Relaxed crystal structures

In3AlF6 (R-3), relaxed in r2SCAN:
{"group": "R-3", "cell": {"a": 6.699, "c": 13.025}, "sites": [["In", "3a", 0, 0, 0], ["In", "6c", 0, 0, 0.258], ["Al", "3b", 0, 0, 0.5], ["F", "18f", 0.0264, 0.228, 0.5847]]}

GaAlF4 (Cc), relaxed in r2SCAN:
{"group": "Ia", "cell": {"a": 5.057, "b": 4.956, "c": 12.607, "beta": 91.2}, "sites": [["Al", "4a", 0, 0.25, 0], ["Ga", "4a", 0.2197, 0.8015, 0.2484], ["F", "4a", 0.2163, 0.5325, -0.027], ["F", "4a", -0.2192, -0.0326, 0.0273], ["F", "4a", -0.0081, 0.3432, 0.1371], ["F", "4a", -0.0023, 0.1585, -0.1374]]}

InAlF4 (Cc), relaxed in r2SCAN:
{"group": "Ia", "cell": {"a": 5.145, "b": 4.977, "c": 12.779, "beta": 90.28}, "sites": [["Al", "4a", 0, 0.2499, 0], ["In", "4a", 0.1246, 0.7712, 0.25], ["F", "4a", 0.2362, 0.5128, -0.0295], ["F", "4a", -0.24, -0.0121, 0.0295], ["F", "4a", -0.0077, 0.3494, 0.1335], ["F", "4a", -0.0029, 0.151, -0.1337]]}

InAlF4 (Ima2), relaxed in PBE0:
{"group": "Ima2", "cell": {"a": 13.001, "b": 5.045, "c": 5.181}, "sites": [["In", "4b", 0.25, 0.0161, 0], ["Al", "4a", 0, 0, 0.3733], ["F", "8c", 0.0255, 0.2496, 0.1213], ["F", "8c", 0.1325, 0.585, 0.8689]]}

InAl2F7 (Pmc21), relaxed in r2SCAN:
{"group": "Pmc2_1", "cell": {"a": 9.936, "b": 4.951, "c": 5.081}, "sites": [["Al", "4c", 0.176, 0.2534, 0], ["In", "2b", 0.5, 0.7697, 0.1281], ["F", "2a", 0, 0.1635, -0.0114], ["F", "4c", 0.3503, 0.336, 0.0049], ["F", "4c", 0.1432, 0.4679, 0.2791], ["F", "4c", 0.2063, 0.0314, -0.2805]]}

InAlF4 (Pmc21), relaxed in r2SCAN:
{"group": "Pmc2_1", "cell": {"a": 6.5, "b": 5.095, "c": 5.1}, "sites": [["In", "2a", 0, 0.2504, 0], ["Al", "2b", 0.5, 0.25, 0.3784], ["F", "2b", 0.5, 0.0376, 0.6647], ["F", "2b", 0.5, 0.4614, 0.0888], ["F", "4c", 0.2259, 0.2503, 0.3762]]}

GaAl2F7 (Pmc21), relaxed in r2SCAN:
{"group": "Pmc2_1", "cell": {"a": 9.968, "b": 4.937, "c": 4.964}, "sites": [["Al", "4c", 0.1759, 0.2531, 0], ["Ga", "2b", 0.5, 0.0622, 0.026], ["F", "2a", 0, 0.1676, -0.0152], ["F", "4c", 0.3514, 0.3315, 0.0153], ["F", "4c", 0.1451, 0.454, 0.2947], ["F", "4c", 0.2052, 0.0453, -0.2946]]}

InAlF4 (Imma), relaxed in r2SCAN:
{"group": "Imma", "cell": {"a": 5.3, "b": 13.483, "c": 4.776}, "sites": [["Al", "4a", 0, 0, 0], ["In", "4e", 0, 0.25, 0.8165], ["F", "8h", 0, 0.125, 0.1198], ["F", "8g", 0.25, -0.0324, 0.25]]}

InAl2F7 (Pmc21), relaxed in r2SCAN:
{"group": "Pmc2_1", "cell": {"a": 10.286, "b": 4.851, "c": 5.207}, "sites": [["Al", "4c", 0.1686, 0.2548, 0], ["In", "2b", 0.5, 0.0683, 0.0299], ["F", "2a", 0, 0.1494, -0.0067], ["F", "4c", 0.3351, 0.3563, 0.0073], ["F", "4c", 0.133, 0.481, 0.2667], ["F", "4c", 0.2033, 0.0185, -0.2667]]}
